Relaxed structures from a DFT study of O on an inner site of S in free-standing monolayer TiS3

They can include metastable forms and reference structures, such as a clean host or a free molecule. Learned potentials proposed many of the starting structures, and made any amorphous part.

A slab (OS143Ti48, charge +2), relaxed in r2SCAN+rVV10:
192
Lattice="20.407 0 0 0 20.027 0 0 0 22" pbc="T T F"
S 0.028 1.485 8.119
S 0.029 3.509 8.121
S 3.358 1.483 8.238
S 6.804 1.48 8.175
S 10.234 1.48 8.171
S 13.662 1.481 8.174
S 17.102 1.485 8.232
S 3.36 3.509 8.236
S 6.805 3.512 8.175
S 10.234 3.511 8.17
S 13.662 3.512 8.174
S 17.103 3.508 8.232
S 0.001 6.499 8.178
S 3.404 6.489 8.168
S 6.806 6.485 8.173
S 10.206 6.484 8.174
S 13.606 6.484 8.174
S 17.007 6.488 8.17
S 0.009 8.531 8.176
S 3.409 8.522 8.174
S 6.809 8.517 8.173
S 10.212 8.516 8.173
S 13.615 8.516 8.174
S 17.014 8.521 8.174
S 3.393 11.493 8.173
S 6.794 11.493 8.173
S 10.193 11.493 8.173
S 13.593 11.494 8.173
S 16.993 11.494 8.173
S 20.396 11.494 8.173
S 3.392 13.525 8.173
S 6.793 13.525 8.173
S 10.193 13.525 8.173
S 13.593 13.526 8.173
S 16.993 13.525 8.174
S 20.396 13.526 8.175
S 0.009 16.489 8.174
S 3.41 16.497 8.174
S 6.809 16.502 8.173
S 10.212 16.503 8.173
S 13.615 16.503 8.173
S 17.013 16.498 8.173
S 0.001 18.521 8.178
S 3.404 18.53 8.168
S 6.805 18.534 8.173
S 10.206 18.535 8.173
S 13.606 18.535 8.174
S 17.007 18.531 8.17
Ti 5.096 2.496 9.67
Ti 8.523 2.496 9.662
Ti 11.953 2.496 9.663
Ti 15.384 2.496 9.67
Ti 1.709 7.514 9.667
Ti 5.106 7.501 9.668
Ti 8.507 7.5 9.669
Ti 11.91 7.5 9.669
Ti 15.312 7.502 9.67
Ti 18.709 7.516 9.667
Ti 1.691 12.509 9.669
Ti 5.092 12.509 9.669
Ti 8.492 12.509 9.67
Ti 11.892 12.509 9.67
Ti 15.291 12.509 9.67
Ti 18.693 12.509 9.669
Ti 1.709 17.505 9.667
Ti 5.106 17.517 9.668
Ti 8.507 17.519 9.668
Ti 11.91 17.519 9.669
Ti 15.312 17.517 9.669
Ti 18.709 17.503 9.666
Ti 1.579 2.496 9.785
Ti 18.915 2.496 9.804
S 11.928 -0.002 10.575
S 1.692 5.032 10.582
S 5.106 5 10.575
S 8.516 4.995 10.574
S 11.928 4.994 10.575
S 15.338 4.999 10.578
S 18.747 5.031 10.583
S 1.698 10.016 10.576
S 5.1 10.007 10.575
S 8.499 10.004 10.576
S 11.898 10.004 10.576
S 15.297 10.006 10.576
S 18.698 10.016 10.576
S 1.698 15.003 10.576
S 5.1 15.012 10.575
S 8.499 15.015 10.576
S 11.898 15.015 10.576
S 15.297 15.013 10.576
S 18.698 15.003 10.576
S 1.692 19.987 10.582
S 5.106 20.019 10.575
S 8.516 20.024 10.574
S 15.337 20.021 10.577
S 18.747 19.988 10.583
O 0.028 2.495 10.92
S 3.387 2.496 11.45
S 6.814 2.496 11.431
S 10.23 2.496 11.425
S 13.647 2.496 11.432
S 0.005 7.541 11.442
S 3.408 7.511 11.438
S 6.808 7.5 11.434
S 10.209 7.498 11.434
S 13.61 7.5 11.435
S 17.01 7.511 11.438
S 3.396 12.509 11.437
S 6.796 12.509 11.435
S 10.194 12.51 11.435
S 13.592 12.51 11.435
S 16.993 12.509 11.437
S 20.398 12.509 11.439
S 0.005 17.478 11.441
S 3.408 17.507 11.438
S 6.808 17.519 11.434
S 10.209 17.521 11.433
S 13.61 17.519 11.435
S 17.009 17.508 11.438
S 17.074 2.496 11.454
Ti 6.816 -0.001 12.339
Ti 10.223 0.001 12.337
Ti 13.631 0 12.341
Ti 3.415 5.009 12.341
Ti 6.816 4.993 12.339
Ti 10.224 4.991 12.338
Ti 13.632 4.992 12.341
Ti 17.032 5.009 12.346
Ti 0.019 5.132 12.314
Ti 3.398 10.011 12.342
Ti 6.797 10.004 12.342
Ti 10.197 10.003 12.341
Ti 13.597 10.005 12.342
Ti 16.996 10.011 12.342
Ti 20.4 10.022 12.345
Ti 3.398 15.008 12.341
Ti 6.797 15.014 12.341
Ti 10.197 15.016 12.341
Ti 13.597 15.014 12.342
Ti 16.996 15.008 12.342
Ti 20.4 14.998 12.345
Ti 0.019 19.888 12.314
Ti 3.414 20.01 12.341
Ti 17.032 20.01 12.346
S 1.666 1.011 13.76
S 5.095 1.005 13.84
S 8.515 1.013 13.836
S 11.929 1.014 13.836
S 15.349 1.005 13.843
S 18.779 1.01 13.764
S 1.667 3.981 13.761
S 5.095 3.987 13.841
S 8.515 3.979 13.835
S 11.929 3.979 13.836
S 15.349 3.987 13.843
S 18.779 3.982 13.765
S 5.129 6.019 13.832
S 8.524 6.011 13.83
S 11.923 6.011 13.831
S 15.318 6.019 13.835
S 1.691 8.992 13.83
S 5.093 8.992 13.84
S 8.496 8.988 13.838
S 11.897 8.988 13.839
S 15.299 8.992 13.84
S 18.701 8.992 13.83
S 1.701 11.023 13.847
S 5.102 11.024 13.837
S 8.5 11.02 13.837
S 11.898 11.02 13.837
S 15.296 11.024 13.838
S 18.697 11.024 13.848
S 1.701 13.996 13.848
S 5.102 13.995 13.837
S 8.5 13.999 13.837
S 11.897 13.999 13.837
S 15.295 13.995 13.838
S 18.697 13.996 13.848
S 1.691 16.028 13.829
S 5.093 16.027 13.84
S 8.495 16.031 13.838
S 11.897 16.031 13.839
S 15.299 16.027 13.84
S 18.701 16.027 13.829
S 5.129 19 13.832
S 8.524 19.008 13.83
S 11.923 19.009 13.831
S 15.317 19 13.834
S 1.735 6.012 13.879
S 18.713 6.013 13.881
S 1.735 19.007 13.878
S 18.713 19.006 13.881

A slab (OS143Ti48, charge +1, net moment 1 μB), relaxed in r2SCAN+rVV10:
192
Lattice="20.407 0 0 0 20.027 0 0 0 22" pbc="T T F"
S 0.001 1.481 8.115
S 0 3.508 8.116
S 3.334 1.481 8.235
S 6.776 1.478 8.178
S 10.203 1.478 8.174
S 13.631 1.478 8.177
S 17.073 1.481 8.234
S 3.333 3.508 8.235
S 6.775 3.511 8.177
S 10.203 3.511 8.174
S 13.63 3.511 8.177
S 17.073 3.508 8.234
S 0.001 6.497 8.186
S 3.401 6.488 8.175
S 6.803 6.482 8.178
S 10.204 6.483 8.176
S 13.606 6.483 8.177
S 17.007 6.488 8.175
S 0 8.53 8.176
S 3.402 8.522 8.178
S 6.801 8.516 8.176
S 10.204 8.516 8.177
S 13.607 8.516 8.177
S 17.006 8.522 8.178
S 0.001 11.492 8.179
S 3.403 11.491 8.178
S 6.804 11.491 8.178
S 10.204 11.491 8.177
S 13.604 11.491 8.178
S 17.005 11.491 8.178
S 0.001 13.524 8.179
S 3.403 13.524 8.178
S 6.804 13.524 8.177
S 10.204 13.525 8.177
S 13.604 13.525 8.178
S 17.005 13.524 8.178
S 0 16.485 8.175
S 3.402 16.494 8.177
S 6.801 16.5 8.177
S 10.204 16.5 8.177
S 13.606 16.5 8.177
S 17.005 16.494 8.177
S 0 18.519 8.185
S 3.401 18.528 8.174
S 6.802 18.533 8.177
S 10.204 18.533 8.176
S 13.605 18.533 8.177
S 17.007 18.528 8.174
Ti 5.06 2.495 9.672
Ti 8.489 2.495 9.667
Ti 11.918 2.494 9.666
Ti 15.347 2.495 9.671
Ti 1.704 7.517 9.674
Ti 5.101 7.501 9.675
Ti 8.503 7.499 9.674
Ti 11.906 7.499 9.674
Ti 15.307 7.501 9.675
Ti 18.704 7.517 9.674
Ti 1.703 12.508 9.676
Ti 5.105 12.508 9.676
Ti 8.504 12.508 9.675
Ti 11.904 12.508 9.676
Ti 15.303 12.508 9.676
Ti 18.705 12.508 9.676
Ti 1.704 17.499 9.673
Ti 5.101 17.515 9.674
Ti 8.502 17.517 9.674
Ti 11.905 17.517 9.674
Ti 15.307 17.515 9.675
Ti 18.704 17.499 9.673
Ti 1.536 2.494 9.792
Ti 18.87 2.494 9.791
S 1.673 5.035 10.583
S 5.087 4.998 10.575
S 8.498 4.994 10.573
S 11.91 4.994 10.573
S 15.321 4.998 10.575
S 18.735 5.035 10.583
S 1.704 10.016 10.578
S 5.106 10.006 10.576
S 8.504 10.003 10.576
S 11.904 10.003 10.576
S 15.303 10.006 10.576
S 18.705 10.016 10.578
S 1.703 15 10.578
S 5.105 15.01 10.576
S 8.504 15.013 10.575
S 11.904 15.013 10.576
S 15.303 15.01 10.576
S 18.705 15 10.578
S 1.673 19.981 10.582
S 5.087 20.018 10.575
S 8.497 20.022 10.573
S 11.909 20.022 10.572
S 15.32 20.018 10.575
S 18.734 19.981 10.582
O 0 2.493 10.908
S 6.787 2.495 11.436
S 10.204 2.495 11.43
S 13.621 2.494 11.436
S 0 7.55 11.45
S 3.403 7.511 11.444
S 6.803 7.499 11.44
S 10.204 7.497 11.439
S 13.605 7.499 11.44
S 17.005 7.511 11.444
S 0.001 12.508 11.447
S 3.405 12.508 11.444
S 6.806 12.508 11.442
S 10.204 12.508 11.441
S 13.602 12.508 11.442
S 17.003 12.508 11.444
S 0 17.467 11.449
S 3.402 17.504 11.443
S 6.802 17.517 11.44
S 10.204 17.519 11.439
S 13.605 17.517 11.44
S 17.005 17.504 11.444
S 3.358 2.495 11.453
S 17.05 2.494 11.452
Ti 6.796 -0.001 12.338
Ti 10.204 0 12.336
Ti 13.611 -0.001 12.338
Ti 3.395 5.011 12.341
Ti 6.796 4.99 12.338
Ti 10.204 4.988 12.336
Ti 13.611 4.99 12.338
Ti 17.012 5.011 12.341
Ti 0 5.147 12.312
Ti 0.001 10.024 12.349
Ti 3.405 10.01 12.343
Ti 6.805 10.003 12.342
Ti 10.204 10.001 12.341
Ti 13.604 10.003 12.342
Ti 17.003 10.01 12.343
Ti 0 14.993 12.349
Ti 3.405 15.006 12.343
Ti 6.804 15.013 12.342
Ti 10.204 15.015 12.341
Ti 13.604 15.013 12.342
Ti 17.003 15.006 12.343
Ti 0 19.871 12.31
Ti 3.395 20.005 12.341
Ti 17.012 20.005 12.34
S 1.644 1.007 13.756
S 5.074 1.004 13.842
S 8.496 1.013 13.837
S 11.911 1.013 13.836
S 15.334 1.004 13.841
S 18.763 1.007 13.755
S 1.644 3.983 13.757
S 5.074 3.985 13.842
S 8.496 3.976 13.837
S 11.912 3.976 13.837
S 15.334 3.985 13.841
S 18.763 3.983 13.757
S 5.112 6.018 13.833
S 8.505 6.009 13.83
S 11.903 6.009 13.83
S 15.296 6.018 13.833
S 1.7 8.991 13.833
S 5.101 8.99 13.843
S 8.503 8.986 13.841
S 11.905 8.986 13.841
S 15.307 8.99 13.843
S 18.709 8.991 13.833
S 5.109 11.023 13.841
S 8.506 11.019 13.839
S 11.903 11.019 13.839
S 15.3 11.023 13.841
S 5.108 13.993 13.84
S 8.505 13.997 13.839
S 11.902 13.997 13.839
S 15.3 13.993 13.84
S 1.699 16.026 13.832
S 5.101 16.026 13.842
S 8.503 16.03 13.841
S 11.905 16.03 13.841
S 15.307 16.026 13.843
S 18.709 16.025 13.832
S 5.111 18.998 13.833
S 8.504 19.007 13.83
S 11.903 19.007 13.83
S 15.295 18.998 13.833
S 1.719 6.014 13.885
S 18.689 6.014 13.885
S 1.708 11.024 13.853
S 18.701 11.024 13.853
S 1.707 13.993 13.853
S 18.7 13.993 13.853
S 1.718 19.002 13.884
S 18.689 19.003 13.884

A slab (OS143Ti48), relaxed in r2SCAN+rVV10:
192
Lattice="20.407 0 0 0 20.027 0 0 0 22" pbc="T T F"
S -0.002 1.479 8.108
S 0.003 3.507 8.112
S 3.331 1.48 8.232
S 6.773 1.477 8.176
S 10.201 1.477 8.174
S 13.628 1.477 8.178
S 17.068 1.479 8.231
S 3.337 3.509 8.231
S 6.779 3.511 8.177
S 10.206 3.511 8.173
S 13.634 3.511 8.176
S 17.076 3.508 8.233
S -0.001 6.499 8.191
S 3.397 6.49 8.179
S 6.8 6.484 8.179
S 10.203 6.483 8.177
S 13.605 6.483 8.18
S 17.008 6.489 8.179
S 0.001 8.534 8.178
S 3.402 8.525 8.182
S 6.801 8.518 8.181
S 10.204 8.518 8.18
S 13.607 8.518 8.18
S 17.006 8.525 8.182
S 0 11.491 8.186
S 3.402 11.49 8.185
S 6.803 11.491 8.183
S 10.204 11.49 8.183
S 13.604 11.49 8.184
S 17.005 11.491 8.185
S 0 13.525 8.187
S 3.403 13.524 8.185
S 6.804 13.525 8.184
S 10.204 13.525 8.183
S 13.604 13.524 8.183
S 17.005 13.525 8.185
S -0.001 16.482 8.176
S 3.401 16.489 8.182
S 6.8 16.497 8.18
S 10.203 16.497 8.181
S 13.605 16.496 8.181
S 17.003 16.489 8.181
S 0.001 18.516 8.191
S 3.399 18.525 8.178
S 6.802 18.532 8.18
S 10.204 18.532 8.178
S 13.607 18.531 8.179
S 17.009 18.525 8.178
Ti 5.059 2.494 9.672
Ti 8.489 2.494 9.669
Ti 11.917 2.494 9.669
Ti 15.347 2.494 9.672
Ti 1.703 7.52 9.68
Ti 5.1 7.502 9.68
Ti 8.502 7.499 9.678
Ti 11.905 7.499 9.679
Ti 15.306 7.502 9.68
Ti 18.704 7.52 9.68
Ti 1.703 12.508 9.685
Ti 5.105 12.508 9.685
Ti 8.504 12.508 9.684
Ti 11.903 12.508 9.684
Ti 15.302 12.507 9.685
Ti 18.704 12.508 9.685
Ti 1.703 17.495 9.679
Ti 5.1 17.513 9.68
Ti 8.502 17.516 9.679
Ti 11.905 17.516 9.679
Ti 15.306 17.513 9.68
Ti 18.703 17.494 9.679
Ti 1.536 2.492 9.79
Ti 18.87 2.491 9.79
S 1.668 5.038 10.582
S 5.084 4.998 10.571
S 8.497 4.995 10.568
S 11.91 4.995 10.568
S 15.322 4.998 10.571
S 18.739 5.039 10.582
S 1.702 10.018 10.582
S 5.103 10.007 10.578
S 8.503 10.003 10.576
S 11.904 10.003 10.576
S 15.304 10.007 10.578
S 18.705 10.018 10.582
S 1.702 14.998 10.582
S 5.104 15.008 10.578
S 8.503 15.012 10.576
S 11.904 15.012 10.576
S 15.304 15.008 10.578
S 18.705 14.998 10.582
S 1.669 19.975 10.58
S 5.084 20.017 10.571
S 8.496 20.02 10.568
S 11.909 20.02 10.568
S 15.321 20.017 10.571
S 18.737 19.975 10.58
O -0.001 2.488 10.898
S 6.785 2.494 11.438
S 10.203 2.494 11.433
S 13.621 2.494 11.438
S 6.801 7.499 11.446
S 10.203 7.496 11.445
S 13.606 7.499 11.446
S 3.401 17.503 11.45
S 6.801 17.516 11.446
S 10.204 17.519 11.446
S 13.606 17.516 11.447
S 17.006 17.503 11.45
S 3.354 2.494 11.451
S 17.053 2.494 11.451
S 3.401 7.512 11.45
S 17.006 7.512 11.45
S 0 7.559 11.458
S 0 12.508 11.457
S 3.404 12.508 11.454
S 6.805 12.507 11.452
S 10.204 12.507 11.451
S 13.602 12.508 11.452
S 17.003 12.508 11.454
S 0 17.458 11.456
Ti 6.796 -0.001 12.335
Ti 10.203 0 12.333
Ti 13.61 -0.001 12.335
Ti 3.395 5.013 12.337
Ti 6.796 4.989 12.334
Ti 10.203 4.988 12.333
Ti 13.61 4.989 12.335
Ti 17.012 5.013 12.337
Ti 0 5.164 12.309
Ti 3.405 10.011 12.346
Ti 6.805 10.002 12.344
Ti 10.204 10 12.342
Ti 13.603 10.002 12.344
Ti 17.002 10.01 12.346
Ti 3.406 15.005 12.346
Ti 6.805 15.013 12.344
Ti 10.204 15.014 12.343
Ti 13.603 15.012 12.344
Ti 17.002 15.005 12.346
Ti 0 19.856 12.305
Ti 3.395 20.002 12.336
Ti 17.011 20.002 12.336
Ti 0 10.027 12.355
Ti 0 14.99 12.354
S 1.642 1.006 13.746
S 18.766 1.004 13.75
S 18.766 3.985 13.748
S 5.071 1.005 13.839
S 8.496 1.014 13.835
S 11.912 1.014 13.835
S 15.336 1.005 13.839
S 1.639 3.986 13.751
S 5.07 3.983 13.839
S 8.494 3.974 13.835
S 11.911 3.974 13.835
S 15.335 3.983 13.839
S 5.114 6.017 13.832
S 8.505 6.008 13.83
S 11.902 6.008 13.83
S 15.293 6.018 13.832
S 1.699 8.991 13.838
S 5.1 8.988 13.847
S 8.503 8.983 13.844
S 11.904 8.983 13.844
S 15.307 8.988 13.847
S 18.708 8.99 13.837
S 5.109 11.023 13.846
S 8.505 11.018 13.844
S 11.902 11.018 13.844
S 15.299 11.023 13.846
S 5.108 13.992 13.846
S 8.505 13.997 13.844
S 11.902 13.996 13.844
S 15.299 13.992 13.846
S 1.699 16.026 13.837
S 5.101 16.027 13.847
S 8.503 16.032 13.844
S 11.904 16.031 13.844
S 15.307 16.027 13.847
S 18.708 16.025 13.838
S 5.112 18.997 13.832
S 8.503 19.007 13.83
S 11.901 19.007 13.83
S 15.293 18.998 13.831
S 1.724 6.017 13.89
S 18.685 6.015 13.892
S 1.709 11.025 13.86
S 18.699 11.024 13.861
S 1.708 13.992 13.862
S 18.699 13.991 13.86
S 1.719 19.002 13.89
S 18.684 19 13.887

A slab (OS143Ti48), relaxed in HSE06:
192
Lattice="20.373 0 0 0 20.0266 0 0 0 22" pbc="T T F"
S 0 1.484 8.107
S 0 3.504 8.107
S 6.765 1.482 8.205
S 10.186 1.482 8.202
S 13.606 1.482 8.205
S 6.767 3.506 8.205
S 10.187 3.506 8.202
S 13.608 3.506 8.205
S -0.001 6.507 8.228
S 3.389 6.496 8.21
S 6.787 6.487 8.205
S 10.186 6.486 8.203
S 13.585 6.487 8.206
S 16.983 6.496 8.21
S 0 8.532 8.201
S 3.396 8.521 8.206
S 6.789 8.512 8.205
S 10.186 8.511 8.205
S 13.583 8.512 8.205
S 16.976 8.522 8.206
S 0 11.495 8.211
S 3.397 11.495 8.208
S 6.792 11.495 8.206
S 10.186 11.495 8.205
S 13.58 11.495 8.206
S 16.976 11.495 8.208
S 0 13.52 8.211
S 3.397 13.52 8.208
S 6.792 13.52 8.206
S 10.186 13.52 8.205
S 13.581 13.52 8.206
S 16.976 13.52 8.208
S 0 16.483 8.201
S 3.396 16.493 8.206
S 6.789 16.503 8.205
S 10.186 16.504 8.205
S 13.583 16.503 8.205
S 16.976 16.494 8.206
S 0 18.508 8.228
S 3.39 18.519 8.21
S 6.788 18.528 8.206
S 10.187 18.529 8.203
S 13.586 18.528 8.206
S 16.984 18.519 8.21
S 3.333 1.483 8.252
S 17.038 1.483 8.251
S 3.335 3.505 8.251
S 17.039 3.505 8.252
Ti 5.047 2.494 9.685
Ti 8.475 2.494 9.682
Ti 11.898 2.494 9.682
Ti 15.326 2.494 9.685
Ti 1.701 7.528 9.694
Ti 5.092 7.504 9.692
Ti 8.488 7.498 9.69
Ti 11.885 7.498 9.69
Ti 15.28 7.504 9.692
Ti 18.672 7.528 9.694
Ti 1.701 12.508 9.695
Ti 5.097 12.507 9.693
Ti 8.49 12.507 9.692
Ti 11.883 12.508 9.692
Ti 15.276 12.508 9.693
Ti 18.672 12.508 9.695
Ti 1.701 17.487 9.694
Ti 5.092 17.511 9.692
Ti 8.488 17.517 9.69
Ti 11.885 17.517 9.69
Ti 15.281 17.511 9.692
Ti 18.672 17.487 9.694
Ti 1.526 2.494 9.78
Ti 18.846 2.494 9.779
S 5.074 5 10.585
S 8.482 4.995 10.581
S 11.89 4.995 10.581
S 15.298 5 10.585
S 1.659 5.055 10.601
S 18.713 5.055 10.601
S 1.7 10.023 10.594
S 5.095 10.008 10.588
S 8.489 10.003 10.586
S 11.884 10.003 10.586
S 15.277 10.008 10.588
S 18.673 10.023 10.595
S 1.7 14.992 10.595
S 5.096 15.007 10.588
S 8.489 15.012 10.586
S 11.884 15.012 10.586
S 15.277 15.007 10.589
S 18.673 14.992 10.595
S 1.66 19.96 10.601
S 5.074 20.015 10.585
S 8.482 20.02 10.581
S 11.89 20.02 10.581
S 15.299 20.015 10.585
S 18.713 19.96 10.601
O 0 2.493 10.854
S 3.337 2.494 11.447
S 6.772 2.494 11.44
S 10.186 2.494 11.435
S 13.601 2.494 11.44
S 17.036 2.494 11.448
S 6.79 7.499 11.446
S 10.186 7.496 11.445
S 13.583 7.499 11.446
S 6.795 12.507 11.449
S 10.186 12.507 11.448
S 13.578 12.508 11.449
S 6.79 17.516 11.446
S 10.186 17.519 11.445
S 13.583 17.516 11.446
S 3.397 7.518 11.452
S 16.976 7.519 11.452
S 0 7.58 11.463
S 0 12.508 11.455
S 3.4 12.508 11.452
S 16.973 12.508 11.452
S 0 17.436 11.464
S 3.397 17.496 11.452
S 16.976 17.497 11.452
Ti 6.785 0 12.336
Ti 10.186 0.002 12.335
Ti 13.588 0 12.336
Ti 3.389 5.02 12.338
Ti 6.785 4.988 12.336
Ti 10.186 4.987 12.335
Ti 13.588 4.988 12.336
Ti 16.984 5.02 12.338
Ti 0 5.21 12.328
Ti 3.401 10.014 12.347
Ti 6.794 10.003 12.343
Ti 10.186 10 12.341
Ti 13.579 10.003 12.343
Ti 16.971 10.015 12.347
Ti 3.401 15.001 12.347
Ti 6.794 15.012 12.343
Ti 10.186 15.015 12.341
Ti 13.579 15.012 12.343
Ti 16.972 15.001 12.347
Ti 0 19.806 12.328
Ti 3.389 19.995 12.338
Ti 16.984 19.995 12.338
Ti 0 10.036 12.358
Ti 0 14.98 12.358
S 1.633 0.982 13.738
S 18.741 0.982 13.737
S 1.631 4.006 13.737
S 18.74 4.006 13.737
S 5.058 0.999 13.826
S 8.48 1.01 13.824
S 11.893 1.01 13.824
S 15.315 1 13.826
S 5.058 3.989 13.826
S 8.48 3.979 13.824
S 11.893 3.979 13.824
S 15.315 3.989 13.826
S 5.109 6.013 13.819
S 8.491 6.003 13.816
S 11.882 6.003 13.816
S 15.264 6.014 13.82
S 1.695 9.002 13.825
S 5.092 8.995 13.833
S 8.489 8.989 13.83
S 11.884 8.989 13.83
S 15.281 8.995 13.833
S 18.677 9.001 13.825
S 1.709 11.026 13.85
S 5.103 11.02 13.832
S 8.492 11.014 13.828
S 11.881 11.014 13.828
S 15.27 11.02 13.832
S 5.103 13.995 13.832
S 8.492 14.001 13.828
S 11.881 14.001 13.828
S 15.27 13.995 13.832
S 18.664 13.989 13.85
S 1.695 16.014 13.825
S 5.092 16.02 13.833
S 8.489 16.026 13.83
S 11.884 16.026 13.83
S 15.281 16.02 13.833
S 18.678 16.014 13.825
S 5.109 19.001 13.82
S 8.491 19.012 13.816
S 11.882 19.012 13.816
S 15.264 19.002 13.82
S 1.733 6.027 13.893
S 18.64 6.027 13.893
S 18.664 11.026 13.85
S 1.708 13.989 13.85
S 1.733 18.988 13.893
S 18.64 18.988 13.893

A slab (OS143Ti48, charge -1, net moment 1 μB), relaxed in r2SCAN+rVV10:
192
Lattice="20.407 0 0 0 20.027 0 0 0 22" pbc="T T F"
S -0.001 1.477 8.104
S 0.002 3.507 8.116
S 3.336 1.479 8.232
S 6.776 1.477 8.18
S 10.202 1.476 8.177
S 13.628 1.476 8.18
S 17.067 1.478 8.231
S 3.336 3.509 8.233
S 6.778 3.512 8.18
S 10.204 3.511 8.176
S 13.632 3.512 8.179
S 17.074 3.508 8.233
S 0 6.498 8.195
S 3.397 6.488 8.182
S 6.8 6.483 8.18
S 10.203 6.483 8.178
S 13.606 6.483 8.18
S 17.01 6.488 8.182
S 0.001 8.533 8.179
S 3.401 8.524 8.184
S 6.8 8.518 8.182
S 10.204 8.518 8.181
S 13.608 8.518 8.181
S 17.007 8.524 8.183
S 0 11.489 8.185
S 3.402 11.489 8.184
S 6.803 11.489 8.181
S 10.204 11.489 8.181
S 13.604 11.489 8.181
S 17.005 11.489 8.184
S 0.001 13.524 8.185
S 3.403 13.524 8.182
S 6.803 13.525 8.182
S 10.204 13.525 8.181
S 13.604 13.524 8.181
S 17.005 13.524 8.182
S 0 16.48 8.173
S 3.403 16.488 8.179
S 6.801 16.496 8.179
S 10.203 16.497 8.18
S 13.606 16.496 8.179
S 17.004 16.487 8.18
S 0.001 18.515 8.19
S 3.4 18.524 8.176
S 6.802 18.532 8.179
S 10.204 18.532 8.177
S 13.606 18.531 8.178
S 17.009 18.524 8.175
Ti 5.061 2.494 9.677
Ti 8.49 2.494 9.674
Ti 11.917 2.494 9.674
Ti 15.346 2.494 9.676
Ti 1.703 7.52 9.686
Ti 5.1 7.502 9.685
Ti 8.502 7.499 9.682
Ti 11.905 7.499 9.682
Ti 15.307 7.502 9.684
Ti 18.705 7.521 9.685
Ti 1.703 12.507 9.687
Ti 5.105 12.507 9.686
Ti 8.504 12.507 9.684
Ti 11.903 12.507 9.684
Ti 15.303 12.507 9.685
Ti 18.705 12.507 9.686
Ti 1.704 17.492 9.679
Ti 5.101 17.511 9.682
Ti 8.502 17.515 9.681
Ti 11.905 17.515 9.681
Ti 15.306 17.511 9.681
Ti 18.704 17.493 9.679
Ti 1.537 2.488 9.792
Ti 18.869 2.487 9.791
S 1.666 5.035 10.587
S 5.085 4.997 10.575
S 8.497 4.994 10.571
S 11.91 4.994 10.571
S 15.322 4.997 10.574
S 18.741 5.035 10.587
S 1.702 10.017 10.584
S 5.103 10.006 10.58
S 8.503 10.002 10.577
S 11.904 10.002 10.577
S 15.304 10.006 10.579
S 18.706 10.018 10.584
S 1.702 14.997 10.582
S 5.104 15.008 10.578
S 8.504 15.012 10.576
S 11.904 15.012 10.576
S 15.304 15.008 10.577
S 18.706 14.997 10.581
S 1.671 19.974 10.578
S 5.086 20.017 10.573
S 8.497 20.02 10.571
S 11.909 20.02 10.57
S 15.321 20.017 10.572
S 18.735 19.975 10.578
O -0.001 2.478 10.895
S 6.785 2.493 11.442
S 10.204 2.493 11.437
S 13.622 2.493 11.441
S 6.801 7.498 11.449
S 10.204 7.496 11.447
S 13.606 7.498 11.448
S 3.401 17.502 11.45
S 6.801 17.516 11.447
S 10.204 17.518 11.446
S 13.606 17.516 11.447
S 17.006 17.502 11.449
S 3.352 2.493 11.453
S 17.055 2.493 11.452
S 3.401 7.511 11.454
S 17.006 7.511 11.453
S 0 7.559 11.463
S 0 12.508 11.457
S 3.405 12.508 11.454
S 6.805 12.507 11.452
S 10.204 12.507 11.451
S 13.602 12.507 11.451
S 17.003 12.508 11.454
S 0 17.458 11.455
Ti 10.203 -0.002 12.335
Ti 3.395 5.014 12.339
Ti 6.797 4.989 12.337
Ti 10.203 4.988 12.335
Ti 13.61 4.989 12.336
Ti 17.012 5.014 12.339
Ti 0 5.169 12.315
Ti 3.406 10.012 12.348
Ti 6.805 10.003 12.345
Ti 10.204 10.001 12.343
Ti 13.603 10.003 12.344
Ti 17.002 10.011 12.348
Ti 3.406 15.004 12.346
Ti 6.805 15.011 12.343
Ti 10.204 15.013 12.342
Ti 13.603 15.011 12.343
Ti 17.002 15.004 12.345
Ti 0 19.857 12.302
Ti 3.395 20 12.336
Ti 6.796 20.024 12.336
Ti 13.611 20.024 12.335
Ti 17.012 20.001 12.335
Ti 0 10.028 12.357
Ti 0 14.989 12.353
S 1.642 1.006 13.746
S 18.767 1.005 13.748
S 5.071 1.003 13.842
S 8.496 1.013 13.84
S 11.913 1.012 13.839
S 15.337 1.003 13.842
S 1.64 3.989 13.76
S 5.07 3.983 13.844
S 8.495 3.974 13.841
S 11.911 3.974 13.84
S 15.336 3.983 13.843
S 18.766 3.987 13.758
S 5.114 6.018 13.836
S 8.505 6.009 13.834
S 11.903 6.009 13.834
S 15.293 6.018 13.835
S 1.699 8.994 13.845
S 8.503 8.984 13.848
S 11.904 8.984 13.848
S 18.708 8.993 13.844
S 5.109 11.024 13.849
S 8.506 11.02 13.846
S 11.902 11.019 13.846
S 15.298 11.024 13.849
S 5.108 13.991 13.848
S 8.505 13.995 13.846
S 11.902 13.995 13.846
S 15.299 13.991 13.847
S 1.7 16.027 13.838
S 8.504 16.031 13.847
S 11.905 16.031 13.847
S 15.307 16.026 13.85
S 18.709 16.026 13.84
S 5.111 18.995 13.834
S 8.503 19.004 13.834
S 11.902 19.004 13.833
S 15.294 18.995 13.833
S 1.725 6.021 13.895
S 18.682 6.02 13.896
S 5.101 8.989 13.852
S 15.307 8.989 13.852
S 1.709 11.029 13.863
S 18.699 11.028 13.864
S 1.708 13.992 13.864
S 18.699 13.991 13.863
S 5.101 16.026 13.85
S 1.717 19.001 13.891
S 18.686 19 13.888
